Relaxed structures: Sc2Se2Te

Biaxial strain was applied to Sc2Se2Te in the (100) plane. Positive strain is tensile. Indices refer to the conventional cell of the ordered crystal (Immm). The atoms and the rest of the lattice relaxed, so that the only stress is the imposed one.

Sc2Se2Te (Immm), relaxed in AM05 (SIESTA):
{"group": "Immm", "cell": {"a": 3.93, "b": 5.351, "c": 12.469}, "sites": [["Sc", "4i", 0, 0, 0.17], ["Se", "4j", 0, 0.5, 0.1836], ["Te", "2b", 0, 0.5, 0.5]]}

Sc2Se2Te (Immm), +0.5% biaxial strain in the (100) plane, relaxed in r2SCAN (VASP):
{"group": "Immm", "cell": {"a": 3.975, "b": 5.403, "c": 12.731}, "sites": [["Sc", "4i", 0, 0, 0.1677], ["Se", "4j", 0, 0.5, 0.1891], ["Te", "2b", 0, 0.5, 0.5]]}

Sc2Se2Te (Immm), +0.5% biaxial strain in the (100) plane, relaxed in PBEsol (Quantum ESPRESSO):
{"group": "Immm", "cell": {"a": 3.903, "b": 5.341, "c": 12.449}, "sites": [["Sc", "4i", 0, 0, 0.1699], ["Se", "4j", 0, 0.5, 0.1837], ["Te", "2b", 0, 0.5, 0.5]]}

Sc2Se2Te (Immm), +0.5% biaxial strain in the (100) plane, relaxed in AM05 (SIESTA):
{"group": "Immm", "cell": {"a": 3.923, "b": 5.378, "c": 12.53}, "sites": [["Sc", "4i", 0, 0, 0.1698], ["Se", "4j", 0, 0.5, 0.1844], ["Te", "2b", 0, 0.5, 0.5]]}

Sc2Se2Te (Immm), +1% biaxial strain in the (100) plane, relaxed in r2SCAN (VASP):
{"group": "Immm", "cell": {"a": 3.965, "b": 5.43, "c": 12.794}, "sites": [["Sc", "4i", 0, 0, 0.1676], ["Se", "4j", 0, 0.5, 0.1896], ["Te", "2b", 0, 0.5, 0.5]]}

Sc2Se2Te (Immm), +1% biaxial strain in the (100) plane, relaxed in PBEsol (Quantum ESPRESSO):
{"group": "Immm", "cell": {"a": 3.894, "b": 5.368, "c": 12.511}, "sites": [["Sc", "4i", 0, 0, 0.1697], ["Se", "4j", 0, 0.5, 0.1844], ["Te", "2b", 0, 0.5, 0.5]]}

Sc2Se2Te (Immm), +1% biaxial strain in the (100) plane, relaxed in AM05 (SIESTA):
{"group": "Immm", "cell": {"a": 3.914, "b": 5.404, "c": 12.593}, "sites": [["Sc", "4i", 0, 0, 0.1697], ["Se", "4j", 0, 0.5, 0.185], ["Te", "2b", 0, 0.5, 0.5]]}

Sc2Se2Te (Immm), +1.5% biaxial strain in the (100) plane, relaxed in r2SCAN (VASP):
{"group": "Immm", "cell": {"a": 3.956, "b": 5.457, "c": 12.858}, "sites": [["Sc", "4i", 0, 0, 0.1676], ["Se", "4j", 0, 0.5, 0.1902], ["Te", "2b", 0, 0.5, 0.5]]}

Sc2Se2Te (Immm), +1.5% biaxial strain in the (100) plane, relaxed in PBEsol (Quantum ESPRESSO):
{"group": "Immm", "cell": {"a": 3.885, "b": 5.395, "c": 12.573}, "sites": [["Sc", "4i", 0, 0, 0.1696], ["Se", "4j", 0, 0.5, 0.1851], ["Te", "2b", 0, 0.5, 0.5]]}

Sc2Se2Te (Immm), +1.5% biaxial strain in the (100) plane, relaxed in AM05 (SIESTA):
{"group": "Immm", "cell": {"a": 3.905, "b": 5.431, "c": 12.655}, "sites": [["Sc", "4i", 0, 0, 0.1696], ["Se", "4j", 0, 0.5, 0.1857], ["Te", "2b", 0, 0.5, 0.5]]}

Sc2Se2Te (Immm), +1.5% biaxial strain in the (100) plane, other dimensions held, relaxed in r2SCAN (VASP):
{"group": "Immm", "cell": {"a": 3.984, "b": 5.457, "c": 12.858}, "sites": [["Sc", "4i", 0, 0, 0.1674], ["Se", "4j", 0, 0.5, 0.191], ["Te", "2b", 0, 0.5, 0.5]]}

Sc2Se2Te (Immm), +1.5% biaxial strain in the (100) plane, other dimensions held, relaxed in PBEsol (Quantum ESPRESSO):
{"group": "Immm", "cell": {"a": 3.912, "b": 5.395, "c": 12.573}, "sites": [["Sc", "4i", 0, 0, 0.1693], ["Se", "4j", 0, 0.5, 0.186], ["Te", "2b", 0, 0.5, 0.5]]}

Sc2Se2Te (Immm), +1.5% biaxial strain in the (100) plane, other dimensions held, relaxed in AM05 (SIESTA):
{"group": "Immm", "cell": {"a": 3.93, "b": 5.431, "c": 12.655}, "sites": [["Sc", "4i", 0, 0, 0.1694], ["Se", "4j", 0, 0.5, 0.1864], ["Te", "2b", 0, 0.5, 0.5]]}
